Relaxed structures from a DFT study of HF adsorbed on Ir(111), with a quarter layer of O in fcc hollows (2×2)

They can include metastable forms and reference structures, such as a clean host or a free molecule. Learned potentials proposed many of the starting structures, and made any amorphous part.

A slab (FHIr64O4), relaxed in r2SCAN+rVV10 with the first 32 atoms held:
70
Lattice="10.8437 0 0 -5.4218 9.3909 0 0 0 25" pbc="T T F"
Ir 0 1.565 5
Ir 2.711 1.565 5
Ir 5.422 1.565 5
Ir 8.133 1.565 5
Ir -1.355 3.913 5
Ir 1.355 3.913 5
Ir 4.066 3.913 5
Ir 6.777 3.913 5
Ir -2.711 6.261 5
Ir 0 6.261 5
Ir 2.711 6.261 5
Ir 5.422 6.261 5
Ir -4.066 8.608 5
Ir -1.355 8.608 5
Ir 1.355 8.608 5
Ir 4.066 8.608 5
Ir 1.355 0.783 7.213
Ir 4.066 0.783 7.213
Ir 6.777 0.783 7.213
Ir 9.488 0.783 7.213
Ir 0 3.13 7.213
Ir 2.711 3.13 7.213
Ir 5.422 3.13 7.213
Ir 8.133 3.13 7.213
Ir -1.355 5.478 7.213
Ir 1.355 5.478 7.213
Ir 4.066 5.478 7.213
Ir 6.777 5.478 7.213
Ir -2.711 7.826 7.213
Ir 0 7.826 7.213
Ir 2.711 7.826 7.213
Ir 5.422 7.826 7.213
Ir 1.355 2.343 9.406
Ir 4.069 2.349 9.382
Ir 6.781 2.345 9.395
Ir -1.351 2.352 9.379
Ir -2.703 4.692 9.38
Ir 0.001 4.691 9.383
Ir 2.718 4.689 9.378
Ir 5.422 4.691 9.383
Ir -4.06 7.044 9.383
Ir -1.35 7.042 9.397
Ir 1.36 7.048 9.394
Ir 4.07 7.041 9.396
Ir -5.411 9.386 9.376
Ir -2.709 9.387 9.384
Ir 0.011 9.385 9.389
Ir 2.714 9.388 9.381
Ir 0.042 1.59 11.633
Ir 2.645 1.6 11.639
Ir 5.48 1.607 11.63
Ir 8.078 1.61 11.61
Ir 1.353 3.844 11.637
Ir 6.777 3.847 11.631
Ir -1.353 3.911 11.561
Ir 4.066 3.911 11.56
Ir -2.65 6.295 11.634
Ir -0.064 6.296 11.635
Ir 2.774 6.289 11.629
Ir 5.363 6.294 11.634
Ir -1.356 8.538 11.634
Ir 4.081 8.541 11.609
Ir -4.064 8.608 11.559
Ir 1.365 8.612 11.578
O 4.07 0.784 12.825
O 1.357 5.483 12.827
O 6.777 5.478 12.829
O 9.448 0.759 12.871
H 2.653 9.359 13.99
F 1.845 8.891 14.096

A slab (FHIr64O4), relaxed in r2SCAN+rVV10 with the first 32 atoms held:
70
Lattice="10.8437 0 0 -5.4218 9.3909 0 0 0 25" pbc="T T F"
Ir 0 1.565 5
Ir 2.711 1.565 5
Ir 5.422 1.565 5
Ir 8.133 1.565 5
Ir -1.355 3.913 5
Ir 1.355 3.913 5
Ir 4.066 3.913 5
Ir 6.777 3.913 5
Ir -2.711 6.261 5
Ir 0 6.261 5
Ir 2.711 6.261 5
Ir 5.422 6.261 5
Ir -4.066 8.608 5
Ir -1.355 8.608 5
Ir 1.355 8.608 5
Ir 4.066 8.608 5
Ir 1.355 0.783 7.213
Ir 4.066 0.783 7.213
Ir 6.777 0.783 7.213
Ir 9.488 0.783 7.213
Ir 0 3.13 7.213
Ir 2.711 3.13 7.213
Ir 5.422 3.13 7.213
Ir 8.133 3.13 7.213
Ir -1.355 5.478 7.213
Ir 1.355 5.478 7.213
Ir 4.066 5.478 7.213
Ir 6.777 5.478 7.213
Ir -2.711 7.826 7.213
Ir 0 7.826 7.213
Ir 2.711 7.826 7.213
Ir 5.422 7.826 7.213
Ir 1.359 2.346 9.396
Ir 4.072 2.348 9.383
Ir 6.782 2.346 9.397
Ir -1.351 2.353 9.393
Ir -2.699 4.69 9.388
Ir 0.003 4.692 9.381
Ir 2.721 4.69 9.376
Ir 5.424 4.691 9.384
Ir -4.064 7.044 9.382
Ir -1.351 7.041 9.394
Ir 1.36 7.047 9.379
Ir 4.066 7.039 9.405
Ir -5.415 9.385 9.378
Ir -2.71 9.386 9.383
Ir 0.008 9.388 9.38
Ir 2.712 9.387 9.383
Ir 0.064 1.593 11.629
Ir 2.651 1.599 11.633
Ir 5.483 1.6 11.634
Ir 8.069 1.601 11.635
Ir 1.369 3.845 11.61
Ir 6.777 3.843 11.634
Ir -1.346 3.917 11.578
Ir 4.069 3.913 11.56
Ir -2.653 6.302 11.629
Ir -0.056 6.305 11.611
Ir 2.754 6.285 11.632
Ir 5.356 6.295 11.639
Ir -1.355 8.542 11.631
Ir 4.064 8.539 11.636
Ir -4.067 8.606 11.56
Ir 1.358 8.607 11.561
O 4.066 0.782 12.828
O 9.49 0.788 12.826
O 6.782 5.48 12.824
O 1.316 5.455 12.869
H -0.067 4.655 13.994
F -0.874 4.187 14.098

A slab (FHIr64O4), relaxed in r2SCAN+rVV10 with the first 32 atoms held:
70
Lattice="10.8437 0 0 -5.4218 9.3909 0 0 0 25" pbc="T T F"
Ir 0 1.565 5
Ir 2.711 1.565 5
Ir 5.422 1.565 5
Ir 8.133 1.565 5
Ir -1.355 3.913 5
Ir 1.355 3.913 5
Ir 4.066 3.913 5
Ir 6.777 3.913 5
Ir -2.711 6.261 5
Ir 0 6.261 5
Ir 2.711 6.261 5
Ir 5.422 6.261 5
Ir -4.066 8.608 5
Ir -1.355 8.608 5
Ir 1.355 8.608 5
Ir 4.066 8.608 5
Ir 1.355 0.783 7.213
Ir 4.066 0.783 7.213
Ir 6.777 0.783 7.213
Ir 9.488 0.783 7.213
Ir 0 3.13 7.213
Ir 2.711 3.13 7.213
Ir 5.422 3.13 7.213
Ir 8.133 3.13 7.213
Ir -1.355 5.478 7.213
Ir 1.355 5.478 7.213
Ir 4.066 5.478 7.213
Ir 6.777 5.478 7.213
Ir -2.711 7.826 7.213
Ir 0 7.826 7.213
Ir 2.711 7.826 7.213
Ir 5.422 7.826 7.213
Ir -1.352 2.347 9.381
Ir 1.359 2.346 9.396
Ir 4.071 2.35 9.384
Ir 6.781 2.346 9.395
Ir -2.7 4.689 9.389
Ir -0.002 4.689 9.394
Ir 2.72 4.692 9.378
Ir 5.422 4.693 9.382
Ir -4.062 7.044 9.384
Ir -1.351 7.04 9.397
Ir 1.359 7.045 9.382
Ir 4.07 7.046 9.405
Ir -5.412 9.385 9.376
Ir -2.708 9.386 9.383
Ir 0.007 9.386 9.38
Ir 2.71 9.385 9.379
Ir 0.065 1.587 11.609
Ir 2.652 1.6 11.634
Ir 5.479 1.598 11.631
Ir 8.067 1.591 11.611
Ir 1.363 3.844 11.63
Ir 6.771 3.842 11.629
Ir -1.354 3.904 11.578
Ir 4.068 3.914 11.56
Ir -2.651 6.297 11.634
Ir -0.062 6.298 11.635
Ir 2.77 6.297 11.636
Ir 5.359 6.301 11.639
Ir -1.355 8.539 11.634
Ir -4.065 8.607 11.56
Ir 1.359 8.607 11.561
Ir 4.066 8.56 11.633
O 4.067 0.784 12.829
O 1.353 5.475 12.827
O 6.778 5.474 12.825
O 9.488 0.828 12.871
H -1.357 2.414 13.992
F -1.357 3.349 14.097

A slab (FHIr64O4), relaxed in r2SCAN+rVV10 with the first 32 atoms held:
70
Lattice="10.8437 0 0 -5.4218 9.3909 0 0 0 25" pbc="T T F"
Ir 0 1.565 5
Ir 2.711 1.565 5
Ir 5.422 1.565 5
Ir 8.133 1.565 5
Ir -1.355 3.913 5
Ir 1.355 3.913 5
Ir 4.066 3.913 5
Ir 6.777 3.913 5
Ir -2.711 6.261 5
Ir 0 6.261 5
Ir 2.711 6.261 5
Ir 5.422 6.261 5
Ir -4.066 8.608 5
Ir -1.355 8.608 5
Ir 1.355 8.608 5
Ir 4.066 8.608 5
Ir 1.355 0.783 7.213
Ir 4.066 0.783 7.213
Ir 6.777 0.783 7.213
Ir 9.488 0.783 7.213
Ir 0 3.13 7.213
Ir 2.711 3.13 7.213
Ir 5.422 3.13 7.213
Ir 8.133 3.13 7.213
Ir -1.355 5.478 7.213
Ir 1.355 5.478 7.213
Ir 4.066 5.478 7.213
Ir 6.777 5.478 7.213
Ir -2.711 7.826 7.213
Ir 0 7.826 7.213
Ir 2.711 7.826 7.213
Ir 5.422 7.826 7.213
Ir 4.076 2.346 9.385
Ir 6.771 2.34 9.427
Ir 1.349 2.351 9.399
Ir 9.48 2.351 9.377
Ir -2.71 4.695 9.383
Ir -0.007 4.7 9.377
Ir 2.714 4.694 9.375
Ir 5.424 4.69 9.387
Ir -4.061 7.043 9.387
Ir 1.361 7.048 9.405
Ir 4.074 7.038 9.396
Ir -1.353 7.052 9.426
Ir -5.419 9.388 9.375
Ir -2.705 9.382 9.385
Ir 0.019 9.38 9.397
Ir 2.709 9.383 9.405
Ir 2.645 1.603 11.52
Ir 0.028 1.6 11.625
Ir 5.428 1.556 11.61
Ir 8.101 1.615 11.632
Ir 6.763 3.844 11.637
Ir -1.364 3.917 11.563
Ir 1.339 3.871 11.625
Ir 4.062 3.876 11.562
Ir -2.659 6.307 11.637
Ir -0.06 6.263 11.631
Ir 2.79 6.261 11.627
Ir 5.374 6.287 11.636
Ir 4.105 8.539 11.627
Ir -4.037 8.63 11.562
Ir -1.345 8.607 11.61
Ir 1.386 8.59 11.575
O 9.483 0.764 12.845
O 1.369 5.49 12.845
O 6.779 5.477 12.842
O 4.595 0.477 13.224
F 1.34 8.616 13.572
H 5.373 0.027 13.654

A slab (FHIr64O4), relaxed in rev-vdW-DF2 with the first 32 atoms held:
70
Lattice="10.9141 0 0 -5.4571 9.4519 0 0 0 25.1625" pbc="T T F"
Ir 0 1.575 5.032
Ir 2.729 1.575 5.032
Ir 5.457 1.575 5.032
Ir 8.186 1.575 5.032
Ir -1.364 3.938 5.032
Ir 1.364 3.938 5.032
Ir 4.092 3.938 5.032
Ir 6.821 3.938 5.032
Ir -2.729 6.302 5.032
Ir 0 6.302 5.032
Ir 2.729 6.302 5.032
Ir 5.457 6.302 5.032
Ir -4.092 8.664 5.032
Ir -1.364 8.664 5.032
Ir 1.364 8.664 5.032
Ir 4.092 8.664 5.032
Ir 1.364 0.788 7.26
Ir 4.092 0.788 7.26
Ir 6.821 0.788 7.26
Ir 9.55 0.788 7.26
Ir 0 3.15 7.26
Ir 2.729 3.15 7.26
Ir 5.457 3.15 7.26
Ir 8.186 3.15 7.26
Ir -1.364 5.514 7.26
Ir 1.364 5.514 7.26
Ir 4.092 5.514 7.26
Ir 6.821 5.514 7.26
Ir -2.729 7.877 7.26
Ir 0 7.877 7.26
Ir 2.729 7.877 7.26
Ir 5.457 7.877 7.26
Ir -1.361 2.364 9.445
Ir 4.097 2.363 9.446
Ir -2.723 4.722 9.442
Ir -0.001 4.721 9.442
Ir 2.736 4.721 9.439
Ir 5.459 4.722 9.445
Ir -4.089 7.09 9.445
Ir 1.368 7.089 9.442
Ir -5.45 9.45 9.441
Ir 0.008 9.447 9.447
Ir -2.728 9.45 9.445
Ir 1.368 2.366 9.472
Ir 6.825 2.36 9.464
Ir -1.361 7.087 9.462
Ir 4.096 7.087 9.463
Ir 2.728 9.447 9.451
Ir -1.361 3.937 11.636
Ir 4.093 3.937 11.634
Ir -4.091 8.665 11.635
Ir 1.366 8.656 11.647
Ir 0.054 1.608 11.709
Ir 2.671 1.611 11.713
Ir 5.513 1.607 11.708
Ir 8.128 1.609 11.71
Ir 1.364 3.89 11.704
Ir 6.821 3.873 11.707
Ir -2.675 6.333 11.704
Ir -0.059 6.326 11.685
Ir 2.787 6.323 11.683
Ir 5.402 6.334 11.708
Ir -1.368 8.6 11.704
Ir 4.097 8.601 11.704
O 4.094 0.784 12.92
O 9.548 0.785 12.921
O 6.822 5.515 12.921
O 1.365 5.551 12.96
H 1.366 7.013 14.175
F 1.368 7.939 14.383

A slab (FHIr64O4), relaxed in vdW-DF2 with the first 32 atoms held:
70
Lattice="11.2731 0 0 -5.6365 9.7628 0 0 0 25.99" pbc="T T F"
Ir 0 1.627 5.198
Ir 2.818 1.627 5.198
Ir 5.637 1.627 5.198
Ir 8.455 1.627 5.198
Ir -1.409 4.068 5.198
Ir 1.409 4.068 5.198
Ir 4.227 4.068 5.198
Ir 7.045 4.068 5.198
Ir -2.818 6.509 5.198
Ir 0 6.509 5.198
Ir 2.818 6.509 5.198
Ir 5.637 6.509 5.198
Ir -4.227 8.949 5.198
Ir -1.409 8.949 5.198
Ir 1.409 8.949 5.198
Ir 4.227 8.949 5.198
Ir 1.409 0.814 7.499
Ir 4.227 0.814 7.499
Ir 7.045 0.814 7.499
Ir 9.864 0.814 7.499
Ir 0 3.254 7.499
Ir 2.818 3.254 7.499
Ir 5.637 3.254 7.499
Ir 8.455 3.254 7.499
Ir -1.409 5.695 7.499
Ir 1.409 5.695 7.499
Ir 4.227 5.695 7.499
Ir 7.045 5.695 7.499
Ir -2.818 8.136 7.499
Ir 0 8.136 7.499
Ir 2.818 8.136 7.499
Ir 5.637 8.136 7.499
Ir -1.407 2.441 9.746
Ir 4.23 2.441 9.746
Ir -2.811 4.877 9.741
Ir 0 4.879 9.746
Ir 2.826 4.877 9.741
Ir 5.637 4.879 9.746
Ir -4.225 7.323 9.747
Ir 1.411 7.323 9.745
Ir -5.629 9.759 9.742
Ir -2.818 9.761 9.747
Ir 0.008 9.758 9.742
Ir 2.819 9.761 9.747
Ir 1.409 2.442 9.77
Ir 7.046 2.441 9.77
Ir -1.409 7.322 9.766
Ir 4.228 7.322 9.767
Ir -1.406 4.067 12.006
Ir 4.229 4.067 12.005
Ir -4.225 8.948 12.005
Ir 1.411 8.945 12.007
Ir 0.094 1.685 12.113
Ir 2.714 1.689 12.114
Ir 5.732 1.682 12.111
Ir 8.352 1.686 12.112
Ir 1.409 3.961 12.111
Ir 7.045 3.958 12.111
Ir -2.722 6.563 12.111
Ir -0.101 6.565 12.102
Ir 2.912 6.56 12.099
Ir 5.532 6.567 12.113
Ir -1.407 8.837 12.111
Ir 4.225 8.838 12.112
O 4.223 0.812 13.231
O 9.864 0.812 13.233
O 7.044 5.699 13.233
O 1.407 5.7 13.269
H 1.433 6.429 14.923
F 1.453 7.041 15.644

A slab (FHIr64O4), relaxed in rev-vdW-DF2 with the first 32 atoms held:
70
Lattice="10.9141 0 0 -5.4571 9.4519 0 0 0 25.1625" pbc="T T F"
Ir 0 1.575 5.032
Ir 2.729 1.575 5.032
Ir 5.457 1.575 5.032
Ir 8.186 1.575 5.032
Ir -1.364 3.938 5.032
Ir 1.364 3.938 5.032
Ir 4.092 3.938 5.032
Ir 6.821 3.938 5.032
Ir -2.729 6.302 5.032
Ir 0 6.302 5.032
Ir 2.729 6.302 5.032
Ir 5.457 6.302 5.032
Ir -4.092 8.664 5.032
Ir -1.364 8.664 5.032
Ir 1.364 8.664 5.032
Ir 4.092 8.664 5.032
Ir 1.364 0.788 7.26
Ir 4.092 0.788 7.26
Ir 6.821 0.788 7.26
Ir 9.55 0.788 7.26
Ir 0 3.15 7.26
Ir 2.729 3.15 7.26
Ir 5.457 3.15 7.26
Ir 8.186 3.15 7.26
Ir -1.364 5.514 7.26
Ir 1.364 5.514 7.26
Ir 4.092 5.514 7.26
Ir 6.821 5.514 7.26
Ir -2.729 7.877 7.26
Ir 0 7.877 7.26
Ir 2.729 7.877 7.26
Ir 5.457 7.877 7.26
Ir 4.102 2.36 9.447
Ir 9.54 2.366 9.439
Ir -2.73 4.726 9.445
Ir -0.008 4.732 9.438
Ir 2.731 4.725 9.437
Ir 5.459 4.721 9.449
Ir -4.088 7.089 9.449
Ir -5.455 9.45 9.437
Ir -2.722 9.445 9.447
Ir 1.354 2.369 9.461
Ir 6.813 2.356 9.493
Ir -1.363 7.099 9.493
Ir 1.369 7.095 9.466
Ir 4.1 7.084 9.463
Ir 0.018 9.441 9.459
Ir 2.725 9.444 9.466
Ir 2.662 1.613 11.595
Ir -1.373 3.943 11.638
Ir 4.088 3.901 11.636
Ir -4.063 8.686 11.637
Ir 0.025 1.608 11.698
Ir 5.46 1.568 11.685
Ir 8.16 1.623 11.703
Ir 1.348 3.9 11.698
Ir 6.808 3.876 11.71
Ir -2.682 6.343 11.71
Ir -0.055 6.299 11.703
Ir 2.803 6.299 11.7
Ir 5.414 6.326 11.711
Ir 1.396 8.645 11.652
Ir 4.132 8.6 11.7
Ir -1.357 8.665 11.684
O 9.546 0.768 12.938
O 1.378 5.525 12.938
O 6.822 5.513 12.937
O 4.635 0.474 13.311
H 5.428 0.015 13.739
F 1.348 8.672 13.669

A slab (FHIr64O4), relaxed in vdW-DF2 with the first 32 atoms held:
70
Lattice="11.2731 0 0 -5.6365 9.7628 0 0 0 25.99" pbc="T T F"
Ir 0 1.627 5.198
Ir 2.818 1.627 5.198
Ir 5.637 1.627 5.198
Ir 8.455 1.627 5.198
Ir -1.409 4.068 5.198
Ir 1.409 4.068 5.198
Ir 4.227 4.068 5.198
Ir 7.045 4.068 5.198
Ir -2.818 6.509 5.198
Ir 0 6.509 5.198
Ir 2.818 6.509 5.198
Ir 5.637 6.509 5.198
Ir -4.227 8.949 5.198
Ir -1.409 8.949 5.198
Ir 1.409 8.949 5.198
Ir 4.227 8.949 5.198
Ir 1.409 0.814 7.499
Ir 4.227 0.814 7.499
Ir 7.045 0.814 7.499
Ir 9.864 0.814 7.499
Ir 0 3.254 7.499
Ir 2.818 3.254 7.499
Ir 5.637 3.254 7.499
Ir 8.455 3.254 7.499
Ir -1.409 5.695 7.499
Ir 1.409 5.695 7.499
Ir 4.227 5.695 7.499
Ir 7.045 5.695 7.499
Ir -2.818 8.136 7.499
Ir 0 8.136 7.499
Ir 2.818 8.136 7.499
Ir 5.637 8.136 7.499
Ir 4.233 2.438 9.744
Ir 9.846 2.446 9.742
Ir -0.014 4.894 9.742
Ir 2.818 4.882 9.736
Ir 8.453 4.882 9.747
Ir -2.814 9.758 9.744
Ir 5.635 9.762 9.736
Ir 7.027 2.435 9.807
Ir 1.387 2.453 9.757
Ir 5.639 4.878 9.75
Ir -4.224 7.321 9.75
Ir -1.414 7.34 9.807
Ir 1.414 7.327 9.773
Ir 4.235 7.317 9.769
Ir 0.026 9.747 9.761
Ir 2.816 9.755 9.773
Ir 2.733 1.675 11.962
Ir 4.215 4.019 12.01
Ir -1.425 4.076 12.008
Ir 1.452 8.924 12.021
Ir -4.192 8.983 12.01
Ir 5.647 1.621 12.081
Ir 0.071 1.688 12.105
Ir 8.373 1.709 12.114
Ir 7.01 3.948 12.124
Ir 1.392 3.975 12.105
Ir -0.112 6.537 12.114
Ir 2.948 6.526 12.108
Ir 5.566 6.549 12.11
Ir -2.733 6.598 12.123
Ir 4.277 8.827 12.108
Ir -1.399 8.942 12.081
O 9.856 0.796 13.24
O 1.419 5.709 13.239
O 7.057 5.688 13.257
O 4.781 0.493 13.74
F 1.412 8.947 14.078
H 5.546 0.051 14.194
